Relaxed surfaces of NbOF3 (Imm2)

Miller indices refer to the conventional cell with roughly a = 8.2 Å, b = 4.1 Å, c = 4.0 Å. A slab's termination, or an adsorbate's site, needn't be the most stable one. Unless it was free, the lattice is the bulk crystal's, which may come from another functional.

A (100) slab (12 F, 4 Nb and 4 O atoms), relaxed in r2SCAN+rVV10:
20
Lattice="3.9689 0 0 0 4.0444 0 0 0 30.4526" pbc="T T F"
F 3.899 0 7.409
Nb 0.255 0 9.242
O 2.006 0 9.229
F 0.038 2.022 9.226
F 3.882 0 11.096
F 1.902 2.022 11.379
F 2.003 0 13.232
O 0.012 2.022 13.232
Nb 2.237 2.022 13.231
F 1.903 2.022 15.081
F 3.887 0 15.372
Nb 0.252 0 17.222
O 1.997 0 17.221
F 0.019 2.022 17.221
F 3.886 0 19.073
F 1.898 2.022 19.357
F 2.023 0 21.227
O 0.021 2.022 21.224
Nb 2.24 2.022 21.211
F 1.915 2.022 23.043

A (210) slab (48 F, 16 Nb and 16 O atoms), relaxed in r2SCAN+rVV10:
80
Lattice="7.9378 0 0 0 11.3632 0 0 0 26.1422" pbc="T T F"
O 4.209 7.552 6.973
F 3.929 2.18 7.086
F 0.06 1.818 7.185
F 1.714 6.316 7.213
F 7.688 4.574 7.784
F 3.954 4.955 8.053
Nb 3.227 6.84 8.119
Nb 0.204 2.964 8.611
O 1.983 3.216 8.724
F 2.041 11.091 8.696
Nb 4.122 2.925 8.751
O 5.875 3.045 8.811
F 6.038 8.527 8.801
F 2.303 8.428 8.879
F 5.963 11.341 8.912
F 3.851 1.544 9.951
F 7.904 1.759 10.034
F 4.023 6.764 10.026
Nb 6.306 9.879 10.036
O 0.137 9.984 10.122
O 4.062 10.022 10.211
F 0.029 4.352 10.342
Nb 2.311 10.103 10.26
F 7.891 7.054 10.421
F 3.967 4.206 10.472
F 2.013 8.659 11.451
F 6.085 0.1 11.561
F 2.069 0.168 11.608
O 2.077 5.783 11.633
F 5.976 8.812 11.575
Nb 0.305 5.709 11.673
O 5.967 5.772 11.697
F 1.975 2.841 11.792
F 5.929 2.899 11.847
Nb 4.237 5.635 11.8
Nb 6.27 1.428 12.967
F 4.012 7.217 12.995
F 0.071 9.982 12.988
O 0.078 1.525 13.081
O 4.047 1.506 13.062
F 7.883 4.517 13.067
F 0.043 7.177 13.148
F 3.915 9.878 13.076
Nb 2.301 1.604 13.175
F 4.039 4.412 13.154
F 1.96 0.132 14.295
F 5.944 0.191 14.35
Nb 0.268 8.76 14.343
O 1.999 8.622 14.446
F 6.038 2.863 14.535
O 6.046 8.611 14.51
Nb 4.274 8.685 14.469
F 2.116 2.931 14.582
F 2.008 5.582 14.567
F 5.982 5.736 14.691
F 3.922 7.341 15.721
F 7.936 10.189 15.67
F 3.998 10.042 15.801
Nb 6.28 4.292 15.882
O 0.093 4.373 15.932
O 4.106 4.41 16.021
F 3.935 1.272 16.108
Nb 2.338 4.516 16.106
F 0.055 7.631 16.116
F 7.82 1.488 16.191
F 1.994 3.053 17.23
F 2.069 5.867 17.341
F 6.272 5.967 17.263
O 1.906 11.35 17.331
Nb 0.153 0.107 17.391
F 6.01 3.304 17.447
O 5.952 11.179 17.418
Nb 4.173 0.068 17.531
Nb 7.196 7.555 18.023
F 7.923 9.44 18.09
F 3.719 9.82 18.358
F 5.683 8.079 18.929
F 4.029 1.213 18.957
F 7.897 0.852 19.056
O 0.24 6.843 19.169

A (110) slab (30 F, 10 Nb and 10 O atoms), relaxed in r2SCAN+rVV10 with the first 28 atoms held:
50
Lattice="3.9689 0 0 0 8.9472 0 0 0 32.8179" pbc="T T F"
F 1.906 0.833 11.965
F 3.89 5.307 11.965
Nb 0.256 3.656 12.801
O 2.001 3.656 12.801
O 0.017 8.13 12.801
Nb 2.24 8.13 12.801
F 3.89 2.006 13.638
F 1.906 6.479 13.638
F 2.008 0.097 14.605
F 0.024 4.57 14.605
F 1.906 2.662 15.572
F 3.89 7.135 15.572
O 0.017 1.011 16.409
Nb 2.24 1.011 16.409
Nb 0.256 5.484 16.409
O 2.001 5.484 16.409
F 3.89 3.834 17.245
F 1.906 8.307 17.245
F 2.008 1.925 18.213
F 0.024 6.399 18.213
F 3.89 0.016 19.18
F 1.906 4.49 19.18
O 0.017 2.839 20.017
Nb 2.24 2.839 20.017
Nb 0.256 7.313 20.017
O 2.001 7.313 20.017
F 1.906 1.188 20.853
F 3.89 5.662 20.853
F 3.571 2.282 7.193
F 2.408 8.71 7.435
F 2.409 6.08 7.84
Nb 2.705 7.576 8.857
Nb 3.767 2.491 9.008
O 0.485 7.384 9
O 1.569 2.41 9.082
F 3.558 4.325 9.184
F 3.317 0.62 9.613
F 2.261 7.378 10.862
F 3.838 2.695 11.112
F 1.854 3.8 21.706
F 0.277 8.065 21.956
F 1.333 5.876 23.205
F 1.573 2.17 23.633
O 3.553 4.085 23.736
Nb 1.783 4.004 23.81
O 2.47 8.058 23.818
Nb 0.721 7.867 23.961
F 0.424 0.416 24.978
F 0.424 6.733 25.383
F 1.586 4.213 25.625

A (100) slab (18 F, 6 Nb and 6 O atoms), relaxed in r2SCAN+rVV10 with the first 10 atoms held:
30
Lattice="3.9689 0 0 0 4.0444 0 0 0 38.4335" pbc="T T F"
F 3.89 0 15.371
Nb 0.256 0 17.222
O 2.001 0 17.222
F 0.024 2.022 17.222
F 3.89 0 19.072
F 1.906 2.022 19.361
F 2.008 0 21.212
O 0.017 2.022 21.212
Nb 2.24 2.022 21.212
F 1.906 2.022 23.063
F 3.899 0 7.409
Nb 0.255 0 9.242
O 2.006 0 9.229
F 0.038 2.022 9.226
F 3.882 0 11.096
F 1.902 2.022 11.379
F 2.003 0 13.232
O 0.012 2.022 13.232
Nb 2.237 2.022 13.231
F 1.903 2.022 15.081
F 3.887 0 23.352
Nb 0.252 0 25.203
O 1.997 0 25.202
F 0.019 2.022 25.202
F 3.886 0 27.054
F 1.898 2.022 27.338
F 2.023 0 29.208
O 0.021 2.022 29.204
Nb 2.24 2.022 29.192
F 1.915 2.022 31.024
